Relaxed structures: amorphous Si79N11H10 at 2.235 g/cm³

A learned potential made each cell by melting and quenching, and DFT then relaxed it at 0 K.

A cell of the glass, at a fixed density (H10N12Si84), relaxed in r2SCAN+rVV10:
106
Lattice="12.3533 0 0 0 12.3533 0 0 0 12.3533" pbc="T T T"
Si 0.804 11.446 0.121
Si 11.64 0.897 0.192
N 5.88 1.17 0.249
Si 10.919 9.285 0.457
Si 9.076 10.753 0.482
Si 5.468 8.632 0.634
Si 6.932 2.491 0.685
Si 11.949 3.107 0.889
Si 9.764 4.061 0.943
H 8.183 1.718 1.084
N 3.686 11.992 1.081
Si 5.379 6.387 1.162
Si 6.863 10.407 1.343
Si 10.271 6.312 1.417
Si 5.377 12.334 1.441
Si 2.093 6.843 1.633
Si 2.497 10.97 1.837
Si 10.297 12.169 1.859
H 3.298 3.874 2.038
N 11.604 8.975 2.024
Si 3.527 8.686 2.199
Si 12.208 7.376 2.43
Si 2.383 4.755 2.837
Si 6.307 3.143 2.873
H 0.791 0.216 3.043
Si 8.659 3.353 2.961
Si 0.452 3.351 3.05
Si 6.462 6.64 3.156
Si 8.782 7.019 3.156
Si 11.042 10.17 3.204
Si 5.508 1.033 3.511
Si 9.364 1.184 3.492
Si 7.133 10.189 3.675
Si 5.36 8.573 3.86
Si 2.482 10.161 4.021
Si 0.629 1.215 4.137
Si 9.131 9.131 4.202
Si 7.457 0.121 4.303
N 0.07 7.552 4.263
Si 9.088 5.141 4.435
Si 11.248 4.348 4.479
Si 5.764 4.765 4.46
Si 0.354 9.306 4.665
Si 3.404 4.829 4.996
Si 10.923 1.005 5.237
Si 12.266 6.188 5.269
Si 4.285 0.32 5.42
Si 2.077 0.98 5.938
Si 7.499 4.795 6.145
Si 4.784 8.42 6.104
Si 3.595 10.519 6.095
Si 10.965 3.066 6.398
Si 7.807 0.991 6.472
Si 9.184 9.689 6.537
Si 2.481 3.229 6.575
Si 3.37 6.601 6.587
Si 9.768 11.984 6.819
N 0.293 5.979 6.93
Si 0.465 9.394 7.006
N 6.212 8.071 7.096
Si 5.557 1.162 7.193
Si 8.733 3.018 7.261
Si 0.439 4.182 7.428
Si 6.621 6.415 7.636
Si 1.369 7.261 7.647
Si 1.231 11.624 7.56
Si 7.174 9.409 7.716
Si 4.285 3.091 8.106
H 9.753 5.455 8.242
Si 10.741 9.002 8.168
Si 6.077 11.452 8.239
Si 4.582 5.472 8.267
Si 11.329 12.005 8.599
N 9.617 5.865 9.165
H 3.777 2.663 9.439
H 1.626 2.314 9.487
N 10.851 10.379 9.467
Si 8.868 2.194 9.626
Si 0.397 3.158 9.625
Si 7.965 6.301 9.575
Si 10.725 7.101 9.713
Si 4.407 10.693 9.726
Si 2.011 10.963 9.671
Si 7.812 12.346 9.71
Si 0.661 7.363 9.939
Si 7.681 8.661 9.972
Si 11.083 1.464 10.146
H 5.843 2.026 10.2
Si 0.096 9.669 10.271
Si 4.233 6.528 10.365
Si 9.16 10.554 10.453
Si 5.291 8.698 10.659
N 7.369 5.142 10.761
N 4.584 12.093 10.781
Si 5.982 0.73 10.934
N 1.934 11.818 11.214
Si 8.213 3.726 11.414
H 11.704 5.31 11.385
Si 0.581 4.469 11.543
H 5.201 3.909 11.618
Si 5.79 5.283 11.554
Si 2.109 6.352 11.577
Si 3.331 0.25 11.829
Si 9.782 7.559 11.827
H 3.158 1.72 11.859
N 12.213 10.093 11.93

A cell of the glass, at a fixed density (H11N11Si83), relaxed in r2SCAN+rVV10:
105
Lattice="12.2862 0 0 0 12.2862 0 0 0 12.2862" pbc="T T T"
Si 6.289 0.316 0.079
N 6.754 8.38 0.282
Si 6.91 4.442 0.437
N 5.771 5.75 0.642
Si 4.269 11.625 0.701
Si 11.728 0.827 0.907
Si 1.289 2.351 0.897
Si 10.765 6.545 1.004
Si 3.483 1.552 1.105
Si 9.658 1.968 1.068
Si 9.295 10.206 1.235
Si 9.069 5.026 1.648
Si 1.462 9.685 1.651
Si 1.337 7.278 1.783
Si 7.577 1.116 1.89
N 9.968 3.514 1.889
Si 6.927 8.505 2.066
N 8.653 8.665 2.095
Si 5.286 5.718 2.301
Si 0.161 11.558 2.415
Si 6.436 3.131 2.5
Si 3.294 10.762 2.613
Si 2.792 5.635 2.682
Si 1.283 3.678 2.798
N 6.499 10.024 2.792
N 6.053 7.214 2.943
Si 7.794 11.262 2.87
Si 4.472 1.991 3.22
Si 11.207 3.527 3.153
Si 11.776 7.399 3.289
Si 9.541 8.363 3.56
Si 1.974 0.093 3.741
Si 8.961 6.086 3.858
Si 5.145 10.294 3.864
Si 11.101 11.805 4.226
Si 11.124 5.453 4.411
Si 9.205 10.573 4.578
Si 5.16 0.227 4.701
Si 5.743 6.9 4.722
Si 11.35 1.798 4.759
Si 1.387 2.343 4.777
Si 6.934 3.38 4.783
Si 3.687 5.624 4.83
Si 4.624 3.505 5.043
Si 0.574 8.619 5.019
Si 0.742 10.912 5.107
Si 7.54 5.483 5.541
Si 4.736 8.769 5.646
Si 7.031 1.259 5.81
N 2.528 6.081 6.126
N 1.979 3.144 6.24
Si 2.487 7.864 6.154
Si 8.702 11.99 6.357
H 9.943 8.525 6.53
Si 3.881 11.909 6.622
Si 11.289 5.775 6.696
Si 11.358 8.093 6.78
Si 10.405 1.339 6.875
Si 3.567 2.944 7.024
Si 1.87 4.738 7.068
Si 1.665 11.284 7.165
Si 9.082 5.188 7.331
Si 5.241 10.157 7.453
N 0.25 4.948 7.671
Si 7.263 11.199 8.023
Si 12.179 0.327 8.094
N 3.207 4.276 8.125
Si 2.043 9.156 8.112
Si 4.33 1.184 8.222
Si 6.63 1.171 8.156
H 5.304 5.895 8.188
Si 9.678 3.13 8.274
H 7.358 7.422 8.738
Si 12.125 8.938 8.799
Si 11.722 4.166 9.056
Si 4.432 5.073 9.088
Si 8.568 6.63 9.087
H 9.713 7.562 9.251
Si 4.008 9.505 9.327
Si 10.963 10.935 9.366
Si 7.878 2.428 9.677
Si 8.606 10.365 9.694
Si 0.843 1.505 9.89
H 11.256 5.312 9.901
H 4.526 8.24 9.893
H 3.745 6 10.022
N 0.472 3.236 10.093
Si 3.152 0.942 10.158
H 8.348 5.968 10.407
Si 6.079 3.747 10.506
H 5.943 6.891 10.586
Si 3.296 11.022 10.943
Si 9.479 1.322 11.046
Si 0.057 8.278 10.968
H 2.73 4.214 11.156
Si 12.037 12.06 11.156
Si 4.834 2.009 11.503
Si 1.284 3.991 11.474
Si 8.121 9.024 11.633
Si 8.249 11.595 11.621
Si 1.231 10.239 11.681
Si 5.621 7.188 11.993
Si 0.473 6.216 12.099
H 4.231 7.676 12.193
Si 10.369 8.534 12.235

A cell of the glass, at a fixed density (H10N12Si83), relaxed in r2SCAN+rVV10:
105
Lattice="12.3075 0 0 0 12.3075 0 0 0 12.3075" pbc="T T T"
Si 2.857 9.792 0.025
Si 4.01 2.704 0.168
Si 9.698 11.997 0.53
Si 3.192 0.621 0.737
Si 5.058 5.926 0.762
Si 10.775 3.411 0.903
Si 7.353 0.266 0.979
Si 10.469 8.063 0.998
Si 2.819 6.66 1.242
Si 11.365 1.206 1.264
Si 8.582 3.945 1.356
Si 6.435 7.758 1.423
Si 4.834 9.51 1.383
Si 1.022 10.638 1.449
Si 1.704 4.642 1.483
Si 10.969 10.277 1.608
Si 5.241 11.783 1.727
Si 5.158 3.279 2.209
N 5.416 4.99 2.246
Si 7.305 2.206 2.279
Si 11.912 4.625 2.5
Si 1.896 0.25 2.634
H 8.993 4.57 2.787
Si 3.431 8.354 2.785
Si 11.152 6.759 2.931
Si 6.094 6.2 3.31
Si 12.199 1.087 3.508
Si 2.381 3.854 3.588
Si 1.59 9.455 3.59
Si 4.786 0.223 3.913
N 9.759 6.592 4.009
Si 10.698 10.741 3.989
H 7.386 10.947 4.161
Si 8.86 5.169 4.279
H 9.27 7.449 4.278
Si 8.282 1.507 4.388
Si 0.23 3.265 4.411
N 7.165 5.381 4.416
Si 0.677 7.365 4.363
Si 2.81 11.357 4.376
Si 4.121 2.497 4.485
Si 4.438 7.295 4.509
N 11.696 12.106 4.602
Si 2.549 5.905 4.736
H 8.022 8.538 4.737
Si 8.631 11.522 4.777
N 5.608 3.007 5.316
Si 6.251 1.306 5.479
Si 6.713 4.27 5.746
Si 8.87 3.319 5.768
N 3.204 2.016 5.921
Si 10.905 9.463 6.037
Si 2.576 0.397 6.185
Si 7.676 8.543 6.205
Si 12.009 12.068 6.343
Si 11.852 7.329 6.434
Si 5.335 8.454 6.351
H 8.287 7.286 6.738
N 12.27 10.394 6.716
Si 0.124 3.587 6.795
N 1.013 0.686 6.895
Si 3.042 5.359 6.939
Si 8.916 10.381 6.939
H 10.795 0.266 7.044
N 6.363 5.185 7.173
Si 3.248 3.007 7.4
N 3.549 11.912 7.371
Si 5.096 6.336 7.542
N 0.797 7.87 7.545
Si 4.556 10.478 7.489
Si 10.282 3.28 7.614
H 7.207 5.311 7.733
Si 6.347 0.556 7.757
Si 11.257 5.461 7.777
H 7.786 0.799 8.091
Si 0.701 9.562 8.063
Si 1.337 1.861 8.2
Si 2.165 7.087 8.252
N 5.969 11.202 8.288
H 10.606 8.253 8.715
Si 4.902 2.078 8.801
Si 2.96 9.346 8.766
Si 3.26 0.388 8.983
Si 9.277 10.589 9.355
Si 11.235 9.308 9.603
Si 10.448 2.377 9.866
Si 4.746 6.37 9.865
Si 11.917 5.804 10.045
Si 6.064 10.963 10.089
Si 7.616 9.098 10.219
Si 0.512 2.064 10.406
Si 2.311 5.959 10.362
Si 9.305 0.354 10.522
H 4.871 7.731 10.485
Si 3.683 10.842 10.45
Si 5.714 2.695 10.856
Si 7.016 0.716 11.027
Si 10.364 4.364 11.108
Si 6.126 4.993 11.159
Si 11.822 7.819 11.37
Si 2.036 3.798 11.56
Si 8.328 5.513 11.835
Si 1.829 7.764 11.785
Si 0.884 0.392 12.125
Si 8.301 7.874 12.296

A cell of the glass, at a fixed density (H11N11Si83), relaxed in r2SCAN+rVV10:
105
Lattice="12.2862 0 0 0 12.2862 0 0 0 12.2862" pbc="T T T"
Si 1.66 7.777 0.227
Si 7.493 2.003 0.422
Si 9.639 1.228 0.543
Si 0.317 4.481 0.476
H 9.142 4.691 0.537
Si 4.266 11.065 0.533
Si 8.868 6.126 0.773
Si 11.235 11.086 0.815
Si 0.169 2.149 0.907
N 8.955 9.146 0.865
Si 2.375 5.675 1.035
H 5.915 6.817 1.04
N 9.663 11.752 0.956
N 10.351 6.891 1.232
Si 8.299 10.696 1.422
N 10.841 1.937 1.594
N 11.545 9.617 1.631
Si 10.199 8.494 1.841
Si 2.169 1.859 2.033
Si 11.361 5.685 2.045
Si 7 6.705 2.063
Si 0.806 8.821 2.113
H 4.756 8.561 2.152
Si 6.663 2.37 2.516
H 7.29 8.087 2.531
Si 3.231 12.038 2.487
H 7.888 3.188 2.858
Si 4.894 3.794 2.909
Si 10.528 2.244 3.275
H 9.833 8.521 3.276
Si 2.487 5.495 3.391
Si 0.54 6.877 3.421
Si 2.356 10.053 3.41
H 9.248 1.534 3.562
Si 4.397 8.742 3.593
Si 10.218 4.523 3.785
Si 6.266 5.412 3.827
Si 7.785 11.013 3.761
Si 6.601 0.721 4.149
Si 2.15 3.21 4.085
Si 4.29 0.562 4.417
Si 4.348 6.588 4.543
Si 8.141 4.398 4.949
Si 6.248 9.529 4.893
Si 4.235 2.834 4.958
Si 11.836 1.72 5.097
Si 11.466 6.074 5.075
N 0.934 2.756 5.279
Si 9.571 11.34 5.251
Si 1.407 10.354 5.528
Si 7.499 2.201 5.813
Si 11.798 11.683 5.844
Si 9.899 7.527 5.991
Si 3.092 11.92 6.203
Si 7.65 8.092 6.294
Si 4.824 10.375 6.63
Si 9.431 9.62 6.737
Si 9.188 0.866 6.751
Si 10.573 2.697 6.816
Si 4.548 6.65 6.91
Si 1.21 3.081 6.985
Si 9.304 4.671 6.963
Si 0.479 6.149 7.016
Si 1.367 8.466 7.035
N 1.611 4.799 7.23
Si 4.364 3.021 7.364
Si 3.611 8.611 7.658
Si 2.812 1.398 7.912
N 11.98 2.849 7.853
Si 3.232 5.032 7.898
Si 6.616 2.656 7.994
Si 10.559 6.41 7.958
Si 6.649 6.929 8.079
Si 10.963 10.68 8.103
Si 5.838 10.94 8.593
Si 7.741 4.78 8.68
Si 9.485 0.052 8.977
Si 7.198 0.518 9.033
Si 0.453 9.278 9.039
Si 3.857 11.941 9.315
Si 12.031 2.985 9.606
Si 6.184 8.848 9.669
Si 9.493 5.769 10.027
Si 2.983 6.063 10.002
Si 3.982 8.222 9.966
Si 1.766 1.784 10.131
Si 1.925 10.866 10.053
Si 0.764 7.118 10.398
N 1.22 0.112 10.566
Si 10.433 1.468 10.575
H 9.673 9.044 10.577
Si 11.699 5.122 10.667
Si 6.581 0.52 11.231
H 7.57 6.626 11.15
N 7.043 9.249 11.187
Si 4.307 0.628 11.389
N 8.554 6.828 11.376
Si 8.605 8.667 11.535
Si 12.213 0.393 11.631
Si 2.959 9.502 11.649
Si 3.756 4.67 11.779
H 5.241 4.85 11.855
Si 3.025 2.446 12.038
H 7.595 3.314 11.997
Si 6.532 10.675 12.181

A cell of the glass, at a fixed density (H10N12Si83), relaxed in r2SCAN+rVV10:
105
Lattice="12.3075 0 0 0 12.3075 0 0 0 12.3075" pbc="T T T"
N 2.688 3.347 0.107
Si 7.146 6.976 0.088
Si 8.777 2.671 0.294
Si 10.497 4.415 0.341
Si 0.362 5.575 0.43
Si 1.39 9.973 0.374
Si 4.151 2.501 0.522
Si 9.893 0.629 0.607
Si 4.765 5.345 0.647
Si 8.463 8.745 0.719
N 5.425 3.695 0.809
Si 7.361 10.77 1.247
N 5.997 6.413 1.293
Si 2.069 4.251 1.492
N 3.335 5.453 1.649
Si 6.932 3.236 1.71
Si 5.039 10.873 1.771
N 3.832 1.783 2.105
Si 0.918 0.462 2.171
H 1.582 7.377 2.378
Si 1.567 10.451 2.624
Si 10.376 3.934 2.749
Si 2.84 6.674 2.765
Si 5.672 7.12 2.843
N 4.084 7.847 2.79
Si 10.723 12.271 2.796
Si 2.32 2.313 2.868
Si 4.782 0.586 2.986
Si 8.3 8.959 3.009
Si 7.02 1.205 3.233
Si 3.729 9.512 3.173
H 11.458 4.772 3.354
H 11.97 7.088 3.416
N 6.804 8.238 3.535
Si 8.357 11.474 3.453
Si 8.17 4.311 3.601
N 10.979 7.195 3.594
Si 11.81 10.386 3.739
H 5.539 5.979 3.783
H 10.544 6.304 3.779
Si 10.587 1.936 4.059
Si 10.332 8.633 4.245
Si 2.621 5.554 4.782
Si 8.287 2.319 4.881
Si 2.331 3.263 5.055
H 0.846 7.755 5.126
Si 6.358 8.757 5.209
Si 4.057 12.225 5.196
H 8.99 6.905 5.282
Si 4.323 9.898 5.323
Si 0.268 2.044 5.426
Si 8.22 5.657 5.575
Si 1.806 0.264 5.81
Si 7.872 10.379 5.845
Si 0.377 10.794 5.87
H 0.245 5.212 6.145
Si 1.005 8.621 6.342
Si 3.918 6.41 6.49
Si 6.265 6.754 6.502
Si 9.679 9.042 6.501
H 9.997 12.14 6.576
Si 3.231 8.621 6.898
Si 10.777 10.96 7.109
Si 7.685 2.685 7.178
Si 5.073 0.17 7.325
Si 3.355 2.978 7.281
Si 9.152 4.473 7.509
Si 0.559 5.412 7.598
Si 12.144 1.947 7.739
Si 7.146 11.48 7.845
Si 2.006 1.197 7.953
Si 5.47 2.34 8.078
Si 2.876 5.097 8.077
Si 0.055 7.567 8.184
Si 8.514 1.045 8.543
Si 11.325 3.954 8.546
Si 10.055 7.859 8.571
Si 6.779 7.234 8.712
N 10.833 11.207 8.831
Si 3.293 11.861 8.933
Si 10.767 0.636 9.037
Si 3.077 9.483 9.07
Si 8.699 6.021 9.163
Si 1.557 7.835 9.984
N 9.932 8.824 10.038
Si 6.386 11.096 10.051
Si 5.655 1.23 10.296
Si 2.961 5.839 10.286
Si 10.191 10.499 10.266
Si 4.877 9.33 10.531
Si 7.875 1.557 10.749
Si 5.593 7.124 10.67
Si 11.774 3.415 10.861
Si 3.272 0.09 11.242
Si 11.509 1.09 11.242
Si 1.664 4.175 11.233
N 4.412 5.93 11.307
H 11.23 10.622 11.332
Si 8.335 11.62 11.438
Si 9.104 5.945 11.517
N 4.46 1.367 11.569
Si 10.233 8.023 11.58
Si 0.309 7.926 12.001
Si 1.104 0.044 12.131
Si 3.704 10.348 12.25

A cell of the glass, at a fixed density (H11N11Si83), relaxed in r2SCAN+rVV10:
105
Lattice="12.2862 0 0 0 12.2862 0 0 0 12.2862" pbc="T T T"
Si 4.781 5.021 0.042
Si 7.132 4.786 0.084
Si 0.319 10.887 0.109
Si 1.647 2.463 0.25
Si 10.319 2.281 0.361
Si 11.674 8.801 0.354
Si 4.026 9.571 0.598
H 0.477 7.862 0.776
Si 1.616 5.804 0.989
Si 4.515 7.241 1.152
Si 3.042 3.996 1.384
Si 7.357 11.899 1.495
Si 2.084 10.643 1.648
Si 11.829 5.05 1.693
Si 12.145 2.666 1.822
Si 8.339 7.61 1.841
Si 9.645 11.403 1.829
H 6.699 1.833 1.972
Si 10.127 9.122 2.056
Si 5.743 10.251 2.086
N 7.101 1.043 2.469
H 4.998 3.047 2.477
Si 2.788 6.919 2.632
Si 6.191 7.998 2.591
H 8.828 4.478 2.835
Si 1.643 8.855 3.121
Si 8.834 5.871 3.377
Si 2.285 12.181 3.544
Si 0.335 1.247 3.642
Si 2.874 4.848 3.694
Si 10.476 0.134 3.819
Si 11.232 6.199 3.769
Si 11.665 8.643 3.794
Si 5.138 2.926 3.956
Si 7.603 1.422 4.068
H 10.659 3.535 4.067
Si 5.093 10.831 4.244
N 6.84 2.974 4.341
N 9.317 1.368 4.363
Si 4.26 0.784 4.559
N 7.523 5.859 4.597
Si 2.818 10.121 4.621
N 4.29 4.319 4.65
Si 6.377 7.221 4.812
Si 0.73 4.956 4.936
H 7.048 0.398 4.984
Si 10.013 2.744 5.139
Si 11.012 10.539 5.255
Si 7.378 4.274 5.352
Si 6.838 9.531 5.433
Si 0.516 2.673 5.544
Si 9.121 9.283 5.69
N 5.082 6.789 5.933
N 8.854 3.68 5.983
Si 4.7 5.096 6.192
N 11.238 2.337 6.282
N 6.243 4.44 6.642
Si 2.774 9.285 6.735
Si 3.906 0.974 6.893
Si 2.174 2.555 7.236
Si 0.853 5.772 7.202
Si 4.627 7.951 7.195
Si 9.653 7.709 7.344
H 6.939 0.684 7.362
H 8.716 12.163 7.368
Si 11.581 11.037 7.571
Si 9.166 3.874 7.721
Si 6.368 9.404 7.707
Si 2.964 4.68 7.832
Si 1.118 8.031 7.769
Si 3.281 11.214 7.916
Si 10.79 2.189 7.987
Si 10.668 5.658 8.015
Si 5.935 1.522 8.074
Si 6.784 3.726 8.136
Si 9.83 0.081 8.341
Si 11.38 8.9 8.387
Si 7.855 7.998 8.826
Si 1.206 11.666 8.827
Si 0.648 2.375 9.058
H 6.206 4.458 9.297
Si 5.15 10.659 9.275
Si 4.309 7.414 9.509
N 1.159 0.871 9.772
Si 2.104 8.152 9.897
Si 5.49 0.488 10.115
Si 3.768 5.239 10.106
Si 10.117 6.016 10.333
H 8.599 2.861 10.43
Si 8.846 9.373 10.498
Si 9.137 11.692 10.487
Si 7.776 6.274 10.623
Si 10.858 8.242 10.574
Si 1.824 10.476 10.71
N 3.998 1.144 10.762
Si 0.731 3.94 10.829
Si 1.781 6.055 10.978
Si 5.299 8.995 10.973
Si 2.354 0.63 11.057
H 4.144 2.107 11.077
Si 7.302 0.458 11.563
Si 8.102 2.648 11.846
Si 10.989 4.412 11.818
Si 7.464 8.197 11.917
Si 10.699 12.271 12.161
